Relaxed crystal structures

ScVO4 (I41/a), relaxed in r2SCANh:
{"group": "I4_1/a", "origin": 2, "cell": {"a": 4.837, "c": 10.602}, "sites": [["Sc", "4a", 0, 0.25, 0.125], ["V", "4b", 0, 0.25, 0.625], ["O", "16f", 0.1611, 0.0106, 0.293]]}
